Relaxed surfaces of Rb2PdSi5S12 (P4/n)

Miller indices refer to the conventional cell with roughly a = 8.1 Å, c = 34.8 Å. A slab's termination, or an adsorbate's site, needn't be the most stable one. Unless it was free, the lattice is the bulk crystal's, which may come from another functional.

A (100) slab (8 Pd, 16 Rb, 96 S and 40 Si atoms), relaxed in r2SCAN:
160
Lattice="8.119 0 0 0 34.755 0 0 0 30.6822" pbc="T T F"
S 5.241 27.063 7.911
S 5.155 1.424 7.992
S 4.954 4.828 8.022
S 5.115 10.495 8.046
S 7.241 7.603 8.161
S 5.104 15.984 8.245
S 5.106 21.501 8.172
S 7.541 29.84 8.184
S 7.435 33.357 8.24
S 7.409 13.236 8.417
S 7.409 24.265 8.36
S 7.388 18.755 8.49
Si 6.153 0.006 9.191
Rb 1.987 5.82 9.238
Si 6.004 6.117 9.233
Si 6.093 9.009 9.236
Rb 2.091 27.805 9.244
Si 6.203 28.61 9.16
Pd 6.198 31.604 9.183
Pd 6.067 3.129 9.296
Si 6.139 25.723 9.28
Rb 2.105 0.858 9.382
Si 6.148 11.8 9.372
Si 6.11 22.927 9.396
Rb 2.013 31.768 9.439
Si 6.143 14.582 9.476
Si 6.124 17.365 9.505
Si 6.113 20.147 9.479
S 4.823 29.842 10.109
S 4.902 33.301 10.127
S 4.78 7.676 10.242
S 4.827 24.373 10.307
S 7.113 1.4 10.489
S 7.108 4.926 10.54
S 7.169 10.339 10.54
S 4.906 13.155 10.467
S 4.86 18.763 10.512
S 7.135 27.123 10.524
S 7.091 21.579 10.728
S 7.139 15.971 10.761
S 1.032 29.868 12.026
S 1.012 7.659 12.087
S 1.001 13.204 12.138
S 1.001 18.768 12.143
S 1.022 24.333 12.096
S 1.047 33.359 12.137
S 3.28 4.886 12.259
S 3.285 10.421 12.342
S 3.275 15.984 12.342
S 3.286 21.552 12.337
S 3.311 27.111 12.338
S 3.284 1.418 12.397
Rb 6.08 29.226 13.245
Rb 6.058 34.053 13.237
Rb 6.125 3.024 13.264
Si 2.01 6.128 13.33
Rb 6.059 6.823 13.269
Si 2.041 25.739 13.346
Si 2.049 28.627 13.34
Pd 2.046 31.625 13.346
Si 2.039 0.01 13.389
Pd 2.024 3.14 13.354
Si 2.029 9.02 13.36
Si 2.037 11.808 13.377
Si 2.038 14.592 13.384
Si 2.041 17.377 13.385
Si 2.041 20.163 13.378
Si 2.041 22.947 13.363
S 0.772 27.125 14.332
S 0.805 1.426 14.377
S 0.718 4.887 14.375
S 0.786 10.416 14.401
S 0.808 15.986 14.434
S 0.798 21.562 14.405
S 3.025 7.622 14.607
S 3.071 13.197 14.626
S 3.078 18.774 14.623
S 3.06 24.347 14.611
S 3.083 29.871 14.637
S 3.032 33.33 14.601
S 5.036 4.884 16.045
S 5.087 1.425 16.081
S 5.059 10.408 16.071
S 5.042 15.981 16.059
S 5.048 21.558 16.056
S 5.094 27.133 16.075
S 7.311 18.769 16.248
S 7.347 7.63 16.35
S 7.321 13.193 16.277
S 7.333 24.339 16.281
S 7.401 29.868 16.307
S 7.314 33.329 16.305
Pd 6.073 3.13 17.336
Si 6.07 6.128 17.342
Si 6.078 9.016 17.336
Si 6.078 11.808 17.319
Si 6.078 14.592 17.305
Si 6.078 17.378 17.297
Si 6.081 20.163 17.298
Si 6.082 22.947 17.306
Si 6.09 25.735 17.323
Pd 6.095 31.615 17.328
Si 6.08 34.745 17.294
Rb 2.061 0.702 17.446
Rb 2.039 5.529 17.437
Rb 2.06 27.932 17.413
Si 6.109 28.627 17.352
Rb 1.994 31.731 17.418
S 4.808 7.644 18.344
S 4.833 13.203 18.345
S 4.844 18.771 18.341
S 4.834 24.334 18.34
S 4.835 33.337 18.286
S 4.839 29.869 18.423
S 7.072 1.396 18.545
S 7.119 15.987 18.539
S 7.118 21.551 18.544
S 7.097 10.422 18.586
S 7.107 27.096 18.595
S 7.087 4.887 18.657
S 0.98 18.784 19.921
S 1.028 13.176 19.954
S 0.95 24.416 20.142
S 1.011 29.829 20.142
S 0.984 7.632 20.158
S 3.259 15.992 20.171
S 3.213 21.6 20.215
S 1.006 33.355 20.193
S 3.292 10.382 20.376
S 3.339 27.079 20.441
S 3.217 1.454 20.555
S 3.296 4.913 20.573
Rb 6.106 2.987 21.243
Si 2.006 14.608 21.203
Si 1.995 17.39 21.178
Si 1.976 20.173 21.206
Si 2.009 11.828 21.286
Si 1.971 22.955 21.31
Rb 6.014 33.897 21.3
Rb 6.028 6.95 21.438
Si 1.98 9.032 21.402
Si 2.026 25.746 21.446
Si 2.115 28.638 21.449
Rb 6.132 28.935 21.444
Pd 2.052 31.626 21.386
Pd 1.921 3.151 21.499
Si 1.916 6.145 21.522
Si 1.966 34.749 21.491
S 0.731 16 22.192
S 0.71 10.49 22.323
S 0.71 21.519 22.265
S 0.684 1.398 22.443
S 3.015 18.771 22.438
S 0.578 4.915 22.498
S 3.013 13.254 22.51
S 0.878 27.152 22.521
S 3.004 24.26 22.636
S 3.165 29.927 22.66
S 2.964 33.331 22.69
S 2.878 7.692 22.772
